Relaxed point defects in AuAlTe2 (I-42d)

Each is one defect in a periodic cell, named by the atoms that it adds and removes. Nearby atoms may have rearranged, and its site needn't be the most stable one. Unless it was free, the lattice is the bulk crystal's, which may come from another functional.

Al in place of one Te atom (Al13Au12Te23, charge +2, atomic moments summing to 0.5 μB), relaxed in r2SCAN:
48
Lattice="3.1321 -9.3963 -6.1188 3.1321 9.3963 -6.1188 9.3963 -3.1321 6.1188" pbc="T T T"
Au 6.378 -3.058 -9.185
Al 9.207 -0.004 -9.155
Au 6.159 3.07 -9.195
Te 4.718 -4.695 -7.75
Te 4.746 1.401 -7.651
Te 7.879 -1.575 -7.514
Al 6.059 -6.299 -6.125
Au 15.544 -3.058 -6.119
Au 3.23 3.121 -6.118
Au 9.494 -3.279 -6.032
Al 6.306 -0.058 -6.043
Al 4.414 -7.832 -4.598
Te 7.682 -4.764 -4.629
Te 14.053 -4.713 -4.558
Te 4.738 -1.576 -4.572
Te 11.044 -1.56 -4.587
Te 7.762 1.579 -4.571
Te 4.815 4.699 -4.587
Au 9.35 -6.267 -3.091
Al 12.508 -3.153 -3.074
Al 6.277 -3.14 -3.09
Au 3.172 0.055 -3.058
Au 9.394 0.005 -3.046
Al 6.255 3.112 -3.025
Te 11.023 -10.764 -1.559
Te 7.801 -7.93 -1.582
Te 4.711 -4.681 -1.585
Te 10.943 -4.634 -1.57
Te 7.892 4.62 -1.566
Te 1.625 -1.552 -1.455
Te 7.808 -1.627 -1.539
Te 11.031 1.622 -1.549
Te 4.659 1.675 -1.47
Au 12.556 -6.259 -0.061
Al 9.365 -9.363 0.004
Au 6.303 -6.294 0
Al 3.187 -3.141 0.02
Al 9.406 -3.109 -0.048
Au 6.218 -0.029 0.003
Al 9.442 3.102 -0.047
Te 10.923 -7.785 1.486
Te 7.94 -4.692 1.505
Te 10.938 -1.567 1.472
Te 7.9 1.593 1.476
Te 4.608 -1.527 1.597
Al 9.471 0.076 2.95
Al 9.436 -6.198 3.115
Au 6.349 -3.091 3.064

Al in place of one Te atom (Al13Au12Te23, charge -2, atomic moments summing to 0.4 μB), loosely relaxed in r2SCAN:
48
Lattice="3.1321 -9.3963 -6.1188 3.1321 9.3963 -6.1188 9.3963 -3.1321 6.1188" pbc="T T T"
Au 7.354 -0.652 -11.112
Au 6.294 -2.793 -9.406
Al 9.093 -0.012 -9.413
Te 4.766 -4.627 -7.888
Te 4.633 1.474 -7.63
Te 7.845 -1.51 -7.54
Al 6.107 -6.318 -6.278
Au 3.176 -3.292 -6.126
Al 6.203 -0.028 -6.129
Au 3.136 3.142 -6.051
Au 9.431 -3.195 -5.98
Al 4.615 -7.644 -4.759
Te 13.86 -4.532 -4.776
Te 7.66 -4.758 -4.658
Te 7.727 1.593 -4.668
Te 4.714 -1.578 -4.588
Te 11.027 -1.508 -4.578
Te 4.795 4.779 -4.644
Au 3.27 -6.508 -3.197
Al 6.228 -3.184 -3.107
Al 6.271 3.165 -3.132
Au 9.249 -6.26 -2.985
Al 12.449 -3.127 -3.044
Au 3.103 0.068 -3.047
Au 9.341 0.064 -3.045
Te 7.736 -8.041 -1.614
Te 4.673 -4.659 -1.572
Te 7.777 -1.649 -1.576
Te 4.745 1.691 -1.598
Te 7.834 4.652 -1.581
Te 10.92 -4.652 -1.519
Te 1.548 -1.632 -1.534
Te 10.962 1.675 -1.54
Te 11.182 -10.836 -1.348
Al 9.402 -9.36 -0.063
Au 6.37 -6.275 -0.062
Al 3.226 -3.072 -0.054
Al 9.354 -3.122 -0.044
Au 6.181 -0.052 0.042
Al 9.329 3.116 -0.036
Te 7.875 -4.656 1.524
Te 10.798 -1.537 1.513
Te 7.825 1.596 1.507
Te 10.854 -7.85 1.564
Te 4.662 -1.619 1.631
Al 9.399 -6.236 3.009
Al 9.337 0.079 3.05
Au 6.46 -2.998 3.248

Al in place of one Au atom (Al13Au11Te24, charge +2), relaxed in r2SCAN:
48
Lattice="3.1321 -9.3963 -6.1188 3.1321 9.3963 -6.1188 9.3963 -3.1321 6.1188" pbc="T T T"
Au 6.334 -3.082 -9.177
Al 9.399 -0.081 -9.154
Au 6.201 3.13 -9.186
Te 4.695 -4.717 -7.695
Te 7.837 -1.5 -7.593
Te 4.694 1.492 -7.647
Al 6.269 -6.232 -6.231
Au 3.158 -3.104 -6.077
Al 6.239 -0.001 -6.109
Al 12.48 0.008 -6.084
Au 3.151 3.121 -6.072
Au 9.39 3.124 -6.105
Al 6.305 6.237 -6.077
Au 9.379 -3.199 -6.037
Te 4.74 -7.864 -4.641
Te 7.695 -4.748 -4.578
Te 14.052 -4.652 -4.646
Te 10.995 -1.56 -4.589
Te 4.735 -1.529 -4.553
Te 7.742 1.569 -4.609
Te 4.772 4.705 -4.591
Al 6.232 -3.13 -3.081
Al 12.509 -3.065 -3.059
Al 6.265 3.122 -3.081
Al 12.447 3.123 -3.119
Au 9.385 -6.252 -3.03
Au 9.335 0.007 -3.037
Au 3.105 0.061 -2.987
Au 9.429 6.204 -3.01
Te 7.822 -7.925 -1.558
Te 4.667 -4.631 -1.564
Te 10.998 -4.628 -1.569
Te 10.979 1.605 -1.555
Te 11.019 -10.897 -1.512
Te 7.797 -1.653 -1.541
Te 1.517 -1.622 -1.498
Te 4.74 1.633 -1.508
Te 7.807 4.621 -1.528
Al 9.405 -3.136 -0.078
Al 9.397 3.099 -0.098
Au 6.32 -0.001 0.072
Te 10.872 -7.805 1.504
Te 7.901 -4.676 1.473
Te 10.892 -1.599 1.492
Te 7.943 1.606 1.544
Te 4.662 -1.585 1.555
Al 9.481 0.023 2.987
Al 9.399 -3.126 6.107

Al in place of one Au atom (Al13Au11Te24, charge +1, atomic moments summing to 0.5 μB), relaxed in r2SCAN:
48
Lattice="3.1321 -9.3963 -6.1188 3.1321 9.3963 -6.1188 9.3963 -3.1321 6.1188" pbc="T T T"
Au 6.341 -3.069 -9.197
Al 9.401 -0.049 -9.176
Au 6.22 3.088 -9.212
Te 4.711 -4.724 -7.695
Te 7.847 -1.482 -7.609
Te 4.685 1.487 -7.645
Al 6.255 -6.246 -6.197
Au 3.171 -3.119 -6.081
Al 6.245 0.001 -6.115
Al 12.438 0.079 -6.119
Au 3.139 3.117 -6.064
Au 9.391 3.131 -6.079
Au 9.399 -3.169 -6.047
Te 4.754 -7.892 -4.661
Te 7.713 -4.726 -4.595
Te 13.996 -4.669 -4.599
Te 4.748 -1.526 -4.556
Te 11.013 -1.54 -4.59
Te 7.735 1.566 -4.59
Te 4.785 4.696 -4.596
Al 6.245 -3.134 -3.081
Al 6.256 3.123 -3.066
Al 12.516 3.107 -3.085
Au 9.398 -6.24 -3.042
Al 12.49 -3.086 -3.048
Au 9.35 0.011 -3.032
Au 3.093 0.063 -2.988
Au 9.455 6.238 -2.984
Te 7.778 -7.866 -1.567
Te 4.723 -4.694 -1.587
Te 10.915 -10.742 -1.537
Te 10.974 -4.618 -1.531
Te 1.655 -1.753 -1.516
Te 7.802 -1.655 -1.533
Te 4.729 1.635 -1.501
Te 10.98 1.624 -1.538
Te 7.813 4.627 -1.534
Al 9.391 3.12 -0.073
Al 3.233 -3.232 0.002
Al 9.381 -3.14 -0.032
Au 6.285 -0.033 0.084
Te 10.881 -7.826 1.501
Te 7.916 -4.695 1.533
Te 10.863 -1.579 1.524
Te 7.913 1.609 1.513
Te 4.64 -1.615 1.556
Al 9.425 0.058 3.004
Al 9.364 -3.168 5.967

Au in place of one Te atom (Al12Au13Te23, charge +1), relaxed in r2SCAN:
48
Lattice="3.1321 -9.3963 -6.1188 3.1321 9.3963 -6.1188 9.3963 -3.1321 6.1188" pbc="T T T"
Au 6.337 -3.158 -9.08
Au 6.086 3.227 -9.095
Te 7.902 -1.453 -7.675
Te 4.721 1.427 -7.682
Te 4.751 -4.848 -7.634
Au 3.191 -3.145 -6.187
Au 9.445 -3.201 -6.125
Al 6.31 -0.031 -6.131
Au 3.197 3.1 -6.086
Au 9.45 3.075 -6.095
Al 6.174 -6.434 -6.025
Te 7.715 -4.744 -4.655
Au 4.684 -7.837 -4.593
Te 4.793 -1.581 -4.623
Te 11.042 -1.571 -4.622
Te 7.753 1.556 -4.587
Te 4.807 4.687 -4.582
Te 14.06 -4.774 -4.529
Al 6.173 -9.292 -3.206
Au 9.373 -6.239 -3.092
Al 12.525 -3.152 -3.107
Al 6.29 -3.149 -3.107
Au 3.221 0.013 -3.058
Au 9.421 0.016 -3.053
Al 6.26 3.104 -3.038
Te 7.817 -7.917 -1.613
Te 4.746 -4.673 -1.574
Te 10.985 -4.64 -1.574
Te 7.849 -1.661 -1.568
Te 7.88 4.606 -1.567
Te 11.014 -10.841 -1.55
Te 1.631 -1.623 -1.52
Te 4.719 1.616 -1.466
Te 11.031 1.621 -1.545
Al 9.421 -3.143 -0.054
Au 12.356 6.14 -0.101
Al 9.369 -9.399 -0.05
Al 3.175 -3.173 -0.016
Au 6.327 -0.062 0.042
Al 9.443 3.102 -0.044
Te 10.892 -7.802 1.443
Te 7.935 -4.699 1.503
Te 4.608 -1.552 1.527
Te 10.928 -1.608 1.497
Te 7.945 1.577 1.517
Au 6.316 -3.102 3.035
Al 9.468 0.007 2.994
Al 9.428 -6.241 3.064

Au in place of one Te atom (Al12Au13Te23, charge -1), relaxed in r2SCAN:
48
Lattice="3.1321 -9.3963 -6.1188 3.1321 9.3963 -6.1188 9.3963 -3.1321 6.1188" pbc="T T T"
Au 6.434 -2.892 -9.266
Al 8.912 -0.005 -9.193
Au 6.124 3.276 -9.05
Te 4.726 -4.604 -7.896
Te 4.772 1.392 -7.66
Te 7.926 -1.677 -7.389
Au 3.223 -3.127 -6.196
Al 5.821 -6.28 -6.136
Al 6.312 -0.096 -6.086
Au 9.561 3.005 -6.069
Au 3.26 3.055 -6.066
Au 9.594 -3.411 -5.881
Te 14.038 -4.64 -4.659
Au 4.779 -7.818 -4.597
Te 7.64 -4.821 -4.634
Te 4.753 -1.569 -4.553
Te 7.744 1.559 -4.58
Te 4.828 4.724 -4.601
Te 11.067 -1.554 -4.546
Al 6.303 -3.173 -3.109
Al 12.537 -3.158 -3.072
Au 9.284 -6.303 -2.989
Au 9.375 0.014 -2.99
Au 3.234 0.123 -3.033
Al 6.249 3.112 -3.031
Te 10.998 -10.77 -1.568
Te 7.756 -8.06 -1.602
Te 10.931 -4.623 -1.568
Te 7.923 4.6 -1.587
Te 4.794 -4.677 -1.522
Te 1.671 -1.627 -1.54
Te 7.764 -1.627 -1.509
Te 11.06 1.62 -1.526
Te 4.636 1.781 -1.45
Al 9.366 -9.369 -0.016
Al 3.23 -3.148 -0.006
Al 9.391 -3.112 -0.042
Au 6.131 -0.008 0.033
Al 9.446 3.107 -0.041
Te 10.919 -7.793 1.46
Te 7.937 -4.682 1.538
Te 10.875 -1.557 1.509
Te 7.867 1.614 1.462
Te 4.505 -1.511 1.607
Au 6.297 -3.016 2.999
Al 9.403 0.112 2.972
Al 9.456 -6.241 3.065
Au 9.34 -3.159 5.899

Au in place of one Te atom (Al12Au13Te23, charge -3), loosely relaxed in r2SCAN:
48
Lattice="3.1321 -9.3963 -6.1188 3.1321 9.3963 -6.1188 9.3963 -3.1321 6.1188" pbc="T T T"
Au 6.259 -2.563 -9.342
Te 4.856 -4.417 -7.875
Te 7.959 -1.477 -7.543
Te 4.703 1.412 -7.42
Au 3.446 -7.317 -6.474
Al 5.805 -6.373 -6.292
Au 3.184 -3.042 -6.147
Al 6.336 -0.073 -6.026
Au 9.169 -3.316 -5.873
Au 3.106 3.288 -5.927
Al 13.084 -0.296 -5.798
Te 14.012 -4.53 -4.965
Te 11.038 -1.678 -4.626
Te 7.78 1.581 -4.554
Te 7.575 -5.016 -4.546
Te 4.858 -1.61 -4.485
Te 4.833 4.801 -4.515
Au 4.993 -7.805 -4.344
Au 14.598 -1.384 -4.054
Au 9.01 5.874 -3.355
Al 12.702 -3.099 -3.148
Au 9.448 -0.083 -3.093
Al 6.297 -3.284 -3.013
Al 6.185 3.059 -3.041
Al 6.32 -9.135 -2.861
Au 9.413 -6.441 -2.945
Au 3.089 -0.136 -2.931
Te 10.703 -10.889 -1.967
Te 4.615 -4.712 -1.596
Te 11.004 -4.582 -1.621
Te 11.021 1.634 -1.604
Te 7.821 -1.675 -1.526
Te 4.625 1.633 -1.471
Te 7.725 4.493 -1.447
Te 1.463 -1.547 -1.292
Te 8.079 -8.056 -1.221
Au 6.3 -6.305 -0.179
Al 3.181 -3.126 -0.056
Al 9.457 -3.119 -0.035
Al 9.427 3.028 -0.007
Au 6.284 -0.007 0.122
Te 7.952 -4.705 1.476
Te 10.936 -1.6 1.564
Te 4.533 -1.514 1.565
Te 8.032 1.498 1.576
Te 11.05 -7.639 1.702
Al 9.484 -6.132 3.103
Al 9.575 -0.028 3.271

Au in place of one Te atom (Al12Au13Te23, charge -2, atomic moments summing to 0.6 μB), relaxed in r2SCAN:
48
Lattice="3.1321 -9.3963 -6.1188 3.1321 9.3963 -6.1188 9.3963 -3.1321 6.1188" pbc="T T T"
Au 6.311 -2.625 -9.356
Al 9.424 0.154 -8.996
Te 4.885 -4.505 -7.902
Te 7.942 -1.517 -7.501
Te 4.739 1.456 -7.545
Au 3.571 -7.31 -6.541
Al 5.903 -6.365 -6.213
Au 3.247 -3.193 -6.154
Al 6.307 -0.063 -6.046
Au 3.157 3.207 -5.98
Au 9.25 -3.334 -5.885
Al 12.837 -0.161 -5.889
Te 14.041 -4.466 -4.868
Te 11.012 -1.65 -4.564
Te 7.592 -4.969 -4.524
Te 4.811 -1.597 -4.508
Te 7.746 1.58 -4.544
Te 4.827 4.782 -4.535
Au 5.019 -7.873 -4.363
Au 14.594 -1.313 -4.184
Au 9.138 5.904 -3.319
Al 12.621 -3.128 -3.079
Al 6.27 -3.246 -3.013
Au 9.408 -0.036 -3.049
Al 6.184 3.08 -3.019
Au 9.404 -6.407 -2.928
Au 3.076 -0.123 -2.922
Te 10.736 -10.852 -1.879
Te 4.598 -4.7 -1.61
Te 11.01 1.637 -1.557
Te 11.014 -4.63 -1.548
Te 7.822 -1.68 -1.511
Te 4.635 1.625 -1.462
Te 7.755 4.535 -1.46
Te 7.989 -8.011 -1.259
Te 1.465 -1.563 -1.295
Au 6.224 -6.276 -0.119
Al 3.191 -3.123 -0.042
Al 9.454 -3.131 -0.021
Al 9.45 3.104 0.006
Au 6.276 -0.016 0.098
Te 7.985 -4.752 1.478
Te 7.986 1.564 1.542
Te 10.931 -1.594 1.559
Te 4.581 -1.546 1.587
Te 11.038 -7.741 1.682
Al 9.494 -6.185 3.133
Al 9.506 0.038 3.148
